Relaxed structures: In0.875Al0.125As/Al0.0625Ga0.9375Sb on In0.875Al0.125As(110)

Each layer is strained to the substrate's lattice, and an alloy is one quasirandom cell.

Bulk In0.875Al0.125As, strained in its (110) plane (2 Al, 16 As and 14 In atoms), relaxed in r2SCAN+rVV10:
32
Lattice="8.5334 0 0 0 12.068 0 0 0 8.5276" pbc="T T T"
In 4.283 6.056 1.043
In 8.516 6.063 1.042
As 6.398 10.47 0.966
In 8.51 12.038 1.049
As 2.143 4.526 1.057
As 6.391 4.498 1.065
As 2.132 10.56 1.067
In 4.288 12.043 1.051
As 8.526 1.479 3.197
In 2.157 2.987 3.215
In 6.379 2.982 3.214
As 4.267 7.544 3.197
As 0 7.573 3.205
In 2.15 9.08 3.221
In 6.384 9.083 3.218
As 4.279 1.389 3.3
As 6.4 4.526 5.329
As 2.134 4.554 5.339
As 2.233 10.65 5.332
Al 4.285 12.038 5.348
In 8.513 12.036 5.346
In 4.284 6.063 5.352
In 8.517 6.068 5.35
As 6.299 10.56 5.431
As 4.267 1.416 7.36
In 2.157 2.994 7.445
In 6.378 2.987 7.445
As 8.431 7.663 7.449
In 2.148 9.076 7.441
Al 6.382 9.08 7.443
As 0.001 1.508 7.461
As 4.368 7.636 7.461

Bulk Al0.0625Ga0.9375Sb, strained in its (110) plane (Al0.0625Ga0.9375Sb), relaxed in r2SCAN+rVV10:
{"group": "Pmm2", "cell": {"a": 8.533, "b": 8.709, "c": 12.068}, "sites": [["Al", "1b", 0, 0.5, 0.9989], ["Ga", "1a", 0, 0, 0.4992], ["Ga", "1a", 0, 0, 0.9992], ["Ga", "1b", 0, 0.5, 0.4993], ["Ga", "1c", 0.5, 0, 0.4992], ["Ga", "1c", 0.5, 0, 0.9993], ["Ga", "1d", 0.5, 0.5, 0.4993], ["Ga", "1d", 0.5, 0.5, 0.9995], ["Ga", "4i", 0.2504, 0.2496, 0.7488], ["Ga", "4i", 0.2504, 0.2498, 0.2495], ["Sb", "2e", 0.25, 0, 0.1258], ["Sb", "2e", 0.2503, 0, 0.6254], ["Sb", "2f", 0.25, 0.5, 0.6258], ["Sb", "2f", 0.2508, 0.5, 0.1265], ["Sb", "2g", 0, 0.2487, 0.875], ["Sb", "2g", 0, 0.25, 0.3758], ["Sb", "2h", 0.5, 0.2497, 0.3761], ["Sb", "2h", 0.5, 0.25, 0.8758]]}

A superlattice of the two layers (6 Al, 32 As, 30 Ga, 28 In and 32 Sb atoms), relaxed in r2SCAN:
128
Lattice="8.5334 0 0 0 12.068 0 0 0 34.4732" pbc="T T T"
As 6.398 4.392 1.029
As 2.137 10.453 0.997
As 6.4 10.45 1.037
As 2.139 4.381 1.051
In 0.005 5.927 1.109
In 4.266 5.923 1.068
In 0.002 11.972 1.065
In 4.268 11.979 1.119
As 8.532 1.368 3.237
In 2.158 2.866 3.229
In 6.381 2.863 3.186
As 4.269 7.433 3.207
As 0.002 7.474 3.236
In 2.155 8.976 3.178
In 6.382 8.978 3.233
As 4.276 1.285 3.373
As 6.401 4.418 5.306
As 2.134 4.458 5.338
As 2.234 10.531 5.314
In 4.287 5.962 5.372
In 8.514 5.968 5.379
Al 4.283 11.922 5.396
In 8.512 11.917 5.379
As 6.296 10.444 5.455
As 4.264 1.31 7.394
In 2.155 2.892 7.442
In 6.378 2.883 7.431
In 2.147 8.965 7.434
As 0.001 1.4 7.486
As 4.369 7.526 7.489
As 8.428 7.555 7.482
Al 6.38 8.971 7.463
As 6.396 10.368 9.503
As 2.139 4.418 9.585
As 6.389 4.388 9.588
In 4.281 5.947 9.602
In 8.514 5.955 9.602
As 2.131 10.45 9.593
In 4.285 11.937 9.61
In 8.51 11.934 9.607
In 2.154 2.879 11.737
In 6.38 2.876 11.737
In 2.149 8.968 11.747
In 6.383 8.969 11.74
As 8.524 1.368 11.763
As 4.266 7.43 11.764
As 8.532 7.459 11.771
As 4.278 1.287 11.856
As 2.132 4.442 13.858
As 6.399 4.414 13.857
In 4.281 5.948 13.929
In 8.516 5.955 13.924
As 2.233 10.541 13.856
As 6.295 10.455 13.941
Al 4.281 11.93 13.898
In 8.514 11.927 13.92
As 4.264 1.301 15.923
Al 6.375 8.974 15.933
As 0.001 1.409 16.046
In 2.163 2.896 15.968
In 6.369 2.888 15.978
As 4.361 7.534 16.044
As 8.434 7.573 16.015
In 2.151 8.993 15.978
Ga 4.288 0.07 18.057
Al 8.51 0.098 18.093
Sb 2.135 4.672 18.143
Ga 4.286 6.186 18.099
Ga 8.508 6.19 18.06
Sb 6.4 10.572 18.087
Sb 6.393 4.629 18.18
Sb 2.133 10.66 18.218
Sb 4.272 1.609 20.234
Sb 8.529 1.616 20.281
Ga 2.134 3.153 20.304
Sb 4.27 7.643 20.304
Sb 8.53 7.632 20.287
Ga 6.402 9.167 20.318
Ga 6.399 3.147 20.351
Ga 2.132 9.155 20.365
Ga 4.264 0.128 22.437
Ga 0.003 0.128 22.461
Sb 2.138 4.616 22.496
Sb 6.396 4.628 22.519
Ga 0.003 6.143 22.467
Ga 4.264 6.147 22.471
Sb 2.133 10.665 22.515
Sb 6.401 10.67 22.481
Sb 0 1.614 24.639
Sb 4.268 1.6 24.638
Sb 0.001 7.641 24.643
Sb 4.266 7.638 24.645
Ga 2.139 3.132 24.674
Ga 6.396 3.132 24.685
Ga 2.137 9.166 24.683
Ga 6.396 9.167 24.658
Al -0.001 0.116 26.822
Ga 4.269 0.112 26.823
Ga 4.268 6.15 26.822
Ga 0 6.15 26.822
Sb 6.394 10.645 26.848
Sb 2.135 4.622 26.854
Sb 6.4 4.622 26.86
Sb 2.141 10.65 26.859
Sb 0 1.615 29.004
Sb 4.269 1.6 29.005
Ga 2.139 3.136 29.043
Ga 6.397 3.135 29.043
Sb 0.001 7.644 28.994
Sb 4.268 7.639 28.994
Ga 2.139 9.165 29.04
Ga 6.397 9.166 29.041
Ga 0 0.115 31.161
Ga 4.269 0.112 31.184
Sb 2.136 4.625 31.225
Sb 6.399 4.626 31.219
Ga 0.001 6.15 31.158
Ga 4.268 6.15 31.155
Sb 2.133 10.655 31.219
Sb 6.403 10.65 31.232
Sb 0.001 1.608 33.319
Sb 0.003 7.621 33.339
Sb 4.268 7.633 33.322
Sb 4.269 1.608 33.353
Ga 2.134 3.129 33.415
Ga 6.403 3.13 33.403
Ga 2.133 9.151 33.399
Ga 6.404 9.151 33.428
